Relaxed structures: amorphous Al89Zr11 oxide

A learned potential made each cell by melting and quenching, and DFT then relaxed it at 0 K.

A cell of the glass, with its volume free (Al34O59Zr4), relaxed in r2SCAN+rVV10:
97
Lattice="10.096 0 0 0 10.096 0 0 0 10.096" pbc="T T T"
O 6.132 6.954 0.024
Al 1.707 1.55 0.064
O 4.433 4.685 0.076
Zr 7.015 8.792 0.316
O 3.424 7.507 0.488
O 5.335 2.129 0.912
Al 9.095 5.697 0.995
O 2.034 0.064 1.071
O 7.812 1.951 1.15
O 0.693 6.381 1.081
Al 9.386 2.659 1.207
Al 5.439 3.864 1.296
Al 1.46 4.6 1.336
O 6.955 4.726 1.316
O 5.175 9.372 1.447
O 2.327 3 1.621
O 9.769 4.255 1.744
O 8.075 9.541 1.756
O 8.215 6.954 1.875
Al 4.259 7.987 1.972
Al 5.147 0.878 2.19
O 9.993 1.432 2.319
Al 6.798 6.046 2.462
O 0.402 8.486 2.481
Al 0.978 0.058 2.628
Al 8.176 1.052 2.789
O 2.139 5.35 2.795
O 5.219 6.744 2.78
Al 1.448 7.081 2.761
Al 8.794 8.408 2.925
O 4.985 3.691 3.027
Al 3.273 2.955 3.154
O 3.009 7.882 3.176
O 6.473 0.688 3.317
O 3.869 1.285 3.329
O 7.939 2.645 3.898
O 7.209 5.224 3.979
O 8.961 9.911 3.985
O 7.494 7.864 4.101
O 1.654 0.135 4.223
Al 6.423 3.631 4.197
Al 4.273 7.145 4.444
O 4.911 8.893 4.423
Al 6.581 9.408 4.417
Al 1.807 5.146 4.519
O 1.011 6.846 4.557
O 2.484 3.415 4.675
O 0.137 4.476 4.946
Al 9.211 3.02 5.047
Zr 3.348 0.092 5.076
Al 7.246 6.489 5.186
O 3.346 5.813 5.266
O 5.574 6.637 5.672
O 5.776 3.692 5.812
O 7.36 9.948 5.848
Al 9.171 10.084 5.762
O 9.854 1.61 5.855
Al 1.321 7.594 6.147
O 2.968 8.398 6.204
Al 2.391 3.1 6.426
O 8.394 6.277 6.502
O 3.014 1.477 6.578
O 8.436 3.663 6.582
Al 9.811 4.992 6.63
Al 4.608 5.384 6.639
O 0.101 8.826 6.568
O 5.024 0.004 6.878
O 0.871 3.545 7.259
O 0.874 6.223 7.274
Al 6.677 3.447 7.382
O 3.504 4.137 7.367
Al 4.377 8.448 7.481
Al 6.788 9.91 7.5
O 8.635 0.317 7.75
O 6.304 8.189 7.808
O 6.149 5.099 7.894
Al 4.101 1.14 8.026
Zr 9.616 2.146 8.015
O 4.085 6.719 7.992
O 5.543 2.272 8.243
Zr 7.47 6.558 8.323
Al 9.942 9.192 8.37
O 0.822 0.54 8.826
O 7.837 2.856 8.782
O 3.64 9.56 8.777
Al 3.229 3.892 9.088
O 1.143 8.063 9.083
O 3.05 2.148 9.184
Al 0.852 6.293 9.156
O 8.56 8.257 9.175
O 6.581 0.239 9.274
O 9.157 5.681 9.284
O 1.909 4.91 9.666
Al 4.511 6.4 9.661
Al 6.676 1.926 9.769
O 0.315 2.64 9.913
Al 2.451 8.912 9.89

A cell of the glass, with its volume free (Al36O62Zr4), relaxed in r2SCAN+rVV10:
102
Lattice="10.4 0 0 0 10.4 0 0 0 10.4" pbc="T T T"
O 0.932 3.303 0.026
Al 2.473 4.248 0.01
Al 6.17 5.135 0.031
O 7.284 1.262 0.119
Al 4.074 7.019 0.063
Zr 5.29 1.808 0.186
O 2.276 0.494 0.382
O 5.752 7.662 0.363
O 7.456 9.277 0.605
O 8.636 4.249 0.676
O 9.456 1.921 0.963
Al 8.457 0.264 1.083
O 10.11 9.906 1.186
O 1.173 7.945 1.257
Al 10.175 3.647 1.355
O 0.078 5.495 1.48
Al 5.941 9.032 1.48
Al 2 6.386 1.675
O 2.558 4.524 1.799
O 5.855 5.199 1.825
O 3.784 6.95 1.847
O 4.686 10.313 1.773
Al 2.917 0.253 1.956
O 5.62 2.352 2.163
Al 0.29 8.935 2.571
O 7.903 0.05 2.76
O 3.012 1.868 2.798
O 9.217 7.659 2.847
O 0.412 3.219 2.997
Al 5.244 6.585 3.044
O 6.281 8.191 3.035
O 1.839 9.745 2.988
Al 2.217 3.444 3.132
Al 6.11 3.909 3.124
Al 10.072 6.176 3.069
O 7.769 3.171 3.317
Al 4.737 1.453 3.52
O 1.361 6.584 3.46
Al 8.187 8.848 3.678
Al 7.588 1.436 3.794
Al 9.393 3.343 4.106
O 9.87 9.585 4.124
O 4.965 3.026 4.345
O 6.046 5.375 4.295
O 6.148 0.68 4.412
O 9.553 5.09 4.359
O 3.815 0.122 4.499
O 4.227 7.346 4.465
O 9.121 1.714 4.708
O 2.643 4.332 4.678
Al 2.157 10.014 4.665
Zr 5.323 9.174 4.973
Zr 2.464 6.543 5.204
O 7.429 8.698 5.313
Al 9.867 0.284 5.529
O 1.229 0.84 5.57
Al 3.951 3.549 5.598
O 2.013 8.541 5.598
Al 6.504 5.135 6.074
Al 9.713 5.379 6.14
O 7.303 3.582 6.294
O 8.182 6.125 6.407
O 0.739 6.3 6.492
O 10.025 3.685 6.623
Al 7.419 7.651 6.75
O 10.091 9.295 6.73
O 5.026 9.3 6.84
O 8.65 0.88 6.936
O 3.361 2.432 6.866
O 4.762 4.49 6.866
O 5.915 6.745 6.857
Al 8.535 2.659 7.043
Al 2.06 1.281 7.079
O 2.994 6.513 7.217
Al 1.289 8.759 7.226
O 2.467 10.085 7.711
Al 4.562 6.688 7.93
Al 8.909 9.854 7.911
Al 3.758 3.702 8.151
O 7.716 8.577 8.228
O 0.991 1.925 8.263
Al 1.49 6.161 8.35
Al 4.121 9.66 8.292
Al 0.319 3.623 8.411
O 2.099 4.367 8.373
O 1.081 7.893 8.738
O 9.017 2.854 8.761
O 10.297 5.33 8.897
O 4.012 8.062 8.996
O 4.823 0.49 9.244
O 9.975 10.039 9.256
O 4.771 5.643 9.398
O 7.465 6.051 9.691
O 3.775 3.142 9.842
O 6.386 3.466 9.912
Al 7.481 7.85 9.945
Zr 0.597 1.168 10.157
Al 8.045 2.82 10.217
Al 9.201 5.758 10.238
O 2.396 6.071 10.225
O 9.229 7.513 10.307
Al 0.224 8.533 10.25

A cell of the glass, with its volume free (Al34O59Zr4), relaxed in r2SCAN+rVV10:
97
Lattice="10.2216 0 0 0 10.2216 0 0 0 10.2216" pbc="T T T"
O 6.972 6.474 0.115
Al 5.203 6.689 0.17
Zr 1.977 0.947 0.334
O 6.843 3.42 0.596
O 2.093 9.141 0.576
O 6.812 0.829 0.664
Al 4.921 3.305 0.852
O 4.412 4.973 0.884
Zr 8.634 8.006 0.894
O 0.201 1.991 1.076
Al 5.951 9.66 1.105
O 3.474 2.071 1.169
O 1.738 4.363 1.353
O 9.051 6.155 1.39
Al 2.906 5.818 1.642
O 4.198 7.223 1.619
O 8.867 3.817 1.857
O 1.321 7.11 1.949
O 9.778 9.342 2.033
O 6.996 8.599 2.057
Al 0.394 3.552 2.156
Al 1.34 8.889 2.195
O 4.664 9.964 2.272
Al 7.337 2.828 2.354
O 1.619 0.47 2.538
O 5.543 2.53 2.47
Al 4.214 1.419 2.641
Al 10.01 0.952 2.887
Al 4.24 8.343 2.928
Al 8.63 5.318 3
O 8.161 1.412 3.196
O 7.226 4.266 3.533
O 2.659 8.663 3.529
O 0.38 2.594 3.64
O 2.775 5.84 3.554
Al 1.101 6.545 3.641
O 0.092 5.053 3.667
Al 7.136 8.076 3.725
O 8.157 6.751 3.861
O 3.567 1.513 4.278
O 5.427 8.165 4.258
O 0.103 0.295 4.596
Zr 2.174 0.042 4.671
O 0.533 7.791 4.698
Al 7.652 0.754 4.779
O 4.613 3.993 4.765
O 7.889 9.191 4.858
Al 6.313 4.392 5.002
Al 3.284 5.093 5.045
O 5.883 0.714 5.147
Al 0.26 3.686 5.081
Al 4.803 2.273 5.469
O 1.924 4.158 5.593
Al 9.357 8.272 5.646
Al 5.391 9.304 5.657
O 8.903 4.2 5.874
O 6.551 5.817 6.016
O 8.466 1.517 6.107
O 3.718 9.467 6.076
O 6.39 3.043 6.163
Al 10.127 0.849 6.327
O 3.766 6.228 6.357
O 1.578 0.218 6.619
O 0.495 2.522 6.641
Al 8.228 5.616 6.708
O 9.001 7.073 6.835
O 3.696 2.308 6.913
O 9.517 9.512 6.943
Al 8.005 2.997 7.02
Al 5.377 6.641 7.013
O 5.944 8.348 7.078
Al 2.07 3.166 7.196
Al 2.714 9.508 7.536
O 7.754 4.646 8.104
O 2.256 4.691 8.086
Al 3.048 6.247 8.106
O 5.997 0.672 8.222
O 2.328 7.928 8.199
Al 4.414 1.515 8.318
Al 6.346 9.194 8.608
Al 9.539 9.309 8.641
O 8.317 2.26 8.736
O 4.76 6.364 8.651
O 3.252 0.333 8.856
O 0.202 0.517 9.201
O 1.698 2.599 9.158
O 7.941 9.046 9.317
O 5.091 2.673 9.394
Al 6.752 1.891 9.543
Al 10.021 2.284 9.451
O 10.045 4.16 9.59
O 10.138 7.942 9.618
Al 1.591 4.416 9.752
Al 1.618 7.743 9.876
O 2.339 6.16 9.976
O 5.407 8.627 9.988
Zr 8.156 4.825 10.139
